Relaxed structures: P4/nmm CaHBr(001) on Fm-3m PbS(100)

5 cells of CaHBr(001) on 4 of PbS(100), with [2-10] along [011]; the film is strained by −2.1% and −2.1% in the plane and +3.0% along its normal. The learned potential PET-MAD placed the film on the substrate, for up to three pairs of terminations. DFT then relaxed up to 6 Å on each side of the interface, with the rest of the substrate held and the rest of the film rigid, and the same atoms of each slab alone.

The interface (30 Br, 30 Ca, 30 H, 32 Pb and 32 S atoms), relaxed in r2SCAN+rVV10:
154
Lattice="8.4066 0 0 0 8.4066 0 0 0 60.48" pbc="T T F"
S 0.006 0.008 7.35
S 4.209 0.008 7.35
Pb 2.106 2.104 7.303
Pb 6.309 2.104 7.303
S 0.006 4.211 7.35
S 4.209 4.211 7.35
Pb 2.106 6.307 7.303
Pb 6.309 6.307 7.303
S 2.107 2.099 10.081
S 6.31 2.099 10.081
Pb 0.003 4.201 10.124
Pb 4.206 4.201 10.124
S 2.107 6.302 10.081
S 6.31 6.302 10.081
Pb 0.003 8.404 10.124
Pb 4.206 8.404 10.124
S 0 0 13.233
S 4.203 0 13.233
Pb 2.102 2.102 13.233
Pb 6.305 2.102 13.233
S 0 4.203 13.233
S 4.203 4.203 13.233
Pb 2.102 6.305 13.233
Pb 6.305 6.305 13.233
Pb 0 0 16.206
Pb 4.203 0 16.206
S 2.102 2.102 16.206
S 6.305 2.102 16.206
Pb 0 4.203 16.206
Pb 4.203 4.203 16.206
S 2.102 6.305 16.206
S 6.305 6.305 16.206
S 0 0 19.178
S 4.203 0 19.178
Pb 2.102 2.102 19.178
Pb 6.305 2.102 19.178
S 0 4.203 19.178
S 4.203 4.203 19.178
Pb 2.102 6.305 19.178
Pb 6.305 6.305 19.178
Pb 0 0 22.15
Pb 4.203 0 22.15
S 2.102 2.102 22.15
S 6.305 2.102 22.15
Pb 0 4.203 22.15
Pb 4.203 4.203 22.15
S 2.102 6.305 22.15
S 6.305 6.305 22.15
Pb 2.095 2.098 25.247
Pb 6.299 2.098 25.248
Pb 2.095 6.296 25.248
Pb 6.304 6.3 25.249
S 4.199 0.002 25.255
S 4.193 4.194 25.318
S 8.397 8.399 25.318
S 8.4 4.207 25.357
S 2.077 2.087 28.022
S 6.302 2.121 28.026
S 2.119 6.314 28.025
S 6.289 6.31 28.03
Pb 4.198 8.385 28.03
Pb 4.212 4.2 28.084
Pb 8.401 4.176 28.114
Pb 0.009 8.401 28.084
Br 7.551 1.567 31.591
Br 2.492 3.268 31.594
Br 5.85 4.915 31.586
Br 0.791 6.615 31.589
Br 4.17 8.295 31.585
Ca 1.646 0.731 32.96
Ca 5.015 2.413 32.959
Ca 8.374 4.092 32.966
Ca 3.326 5.77 32.959
Ca 6.696 7.45 32.957
H 5.851 0.726 34.271
H 3.332 1.568 34.272
H 0.81 2.41 34.279
H 6.693 3.247 34.278
H 4.171 4.091 34.279
H 1.648 4.935 34.279
H 7.53 5.771 34.278
H 5.01 6.613 34.27
H 2.49 7.455 34.272
H 8.374 8.293 34.279
Ca 7.533 1.567 35.579
Ca 2.49 3.25 35.579
Ca 5.851 4.931 35.58
Ca 0.807 6.613 35.58
Ca 4.171 8.294 35.58
Br 1.649 0.728 36.937
Br 5.011 2.409 36.937
Br 8.374 4.09 36.937
Br 3.33 5.771 36.937
Br 6.693 7.453 36.937
Br 7.535 1.567 39.684
Br 2.491 3.248 39.684
Br 5.853 4.929 39.684
Br 0.809 6.611 39.684
Br 4.172 8.292 39.684
Ca 1.649 0.726 41.046
Ca 5.012 2.407 41.046
Ca 8.375 4.088 41.046
Ca 3.331 5.77 41.046
Ca 6.693 7.451 41.046
H 5.853 0.725 42.368
H 3.329 1.568 42.368
H 0.809 2.406 42.368
H 6.691 3.249 42.368
H 4.172 4.087 42.368
H 1.647 4.93 42.368
H 7.534 5.769 42.368
H 5.01 6.612 42.368
H 2.49 7.45 42.368
H 8.373 8.293 42.368
Ca 7.533 1.569 43.688
Ca 2.489 3.25 43.688
Ca 5.852 4.931 43.688
Ca 0.808 6.613 43.688
Ca 4.171 8.294 43.688
Br 1.649 0.728 45.05
Br 5.011 2.409 45.05
Br 8.374 4.09 45.05
Br 3.33 5.771 45.05
Br 6.693 7.453 45.05
Br 7.535 1.567 47.797
Br 2.491 3.248 47.797
Br 5.853 4.929 47.797
Br 0.809 6.611 47.797
Br 4.172 8.292 47.797
Ca 1.645 0.727 49.142
Ca 5.008 2.409 49.142
Ca 8.37 4.09 49.142
Ca 3.326 5.771 49.142
Ca 6.689 7.453 49.142
H 5.846 0.726 50.46
H 3.329 1.569 50.459
H 0.802 2.407 50.46
H 6.691 3.25 50.459
H 4.165 4.088 50.46
H 1.647 4.931 50.459
H 7.528 5.77 50.46
H 5.01 6.613 50.459
H 2.484 7.451 50.46
H 8.373 8.294 50.459
Ca 7.532 1.57 51.768
Ca 2.488 3.252 51.768
Ca 5.851 4.933 51.768
Ca 0.807 6.614 51.768
Ca 4.17 8.296 51.768
Br 1.648 0.73 53.161
Br 5.01 2.411 53.161
Br 8.373 4.092 53.161
Br 3.329 5.774 53.161
Br 6.692 7.455 53.161

The strained slab of P4/nmm CaHBr(001) alone (30 Br, 30 Ca and 30 H atoms), relaxed in r2SCAN+rVV10:
90
Lattice="8.4066 0 0 0 8.4066 0 0 0 35.84" pbc="T T F"
Br 7.533 1.568 7.125
Br 2.49 3.249 7.125
Br 5.852 4.931 7.125
Br 0.808 6.612 7.125
Br 4.171 8.293 7.125
Ca 1.648 0.728 8.515
Ca 5.011 2.409 8.515
Ca 8.374 4.091 8.515
Ca 3.33 5.772 8.515
Ca 6.692 7.453 8.515
H 5.852 0.725 9.825
H 3.329 1.567 9.825
H 0.808 2.406 9.825
H 6.691 3.248 9.825
H 4.17 4.088 9.825
H 1.647 4.929 9.825
H 7.533 5.769 9.825
H 5.01 6.611 9.825
H 2.489 7.45 9.825
H 8.373 8.292 9.825
Ca 7.533 1.567 11.143
Ca 2.489 3.248 11.143
Ca 5.852 4.929 11.143
Ca 0.808 6.611 11.143
Ca 4.171 8.292 11.143
Br 1.65 0.724 12.491
Br 5.013 2.405 12.491
Br 8.375 4.087 12.491
Br 3.331 5.768 12.491
Br 6.694 7.449 12.491
Br 7.536 1.563 15.239
Br 2.492 3.245 15.239
Br 5.855 4.926 15.239
Br 0.811 6.607 15.239
Br 4.173 8.289 15.239
Ca 1.651 0.722 16.601
Ca 5.013 2.404 16.601
Ca 8.376 4.085 16.601
Ca 3.332 5.766 16.601
Ca 6.695 7.447 16.601
H 5.854 0.721 17.923
H 3.33 1.564 17.923
H 0.81 2.402 17.923
H 6.693 3.246 17.923
H 4.173 4.084 17.923
H 1.649 4.927 17.923
H 7.536 5.765 17.923
H 5.011 6.608 17.923
H 2.492 7.447 17.923
H 8.374 8.29 17.923
Ca 7.535 1.565 19.242
Ca 2.491 3.247 19.242
Ca 5.853 4.928 19.242
Ca 0.809 6.609 19.242
Ca 4.172 8.291 19.242
Br 1.65 0.724 20.604
Br 5.013 2.405 20.604
Br 8.375 4.087 20.604
Br 3.331 5.768 20.604
Br 6.694 7.449 20.604
Br 7.536 1.563 23.352
Br 2.492 3.245 23.352
Br 5.855 4.926 23.352
Br 0.811 6.607 23.352
Br 4.173 8.289 23.352
Ca 1.646 0.724 24.697
Ca 5.009 2.405 24.697
Ca 8.372 4.087 24.697
Ca 3.328 5.768 24.697
Ca 6.69 7.449 24.697
H 5.848 0.722 26.015
H 3.33 1.565 26.014
H 0.804 2.404 26.015
H 6.693 3.247 26.014
H 4.167 4.085 26.015
H 1.649 4.928 26.014
H 7.529 5.766 26.015
H 5.012 6.609 26.014
H 2.485 7.447 26.015
H 8.374 8.291 26.014
Ca 7.534 1.567 27.323
Ca 2.49 3.248 27.323
Ca 5.852 4.93 27.323
Ca 0.808 6.611 27.323
Ca 4.171 8.292 27.323
Br 1.649 0.726 28.715
Br 5.012 2.408 28.715
Br 8.374 4.089 28.715
Br 3.331 5.77 28.715
Br 6.693 7.452 28.715
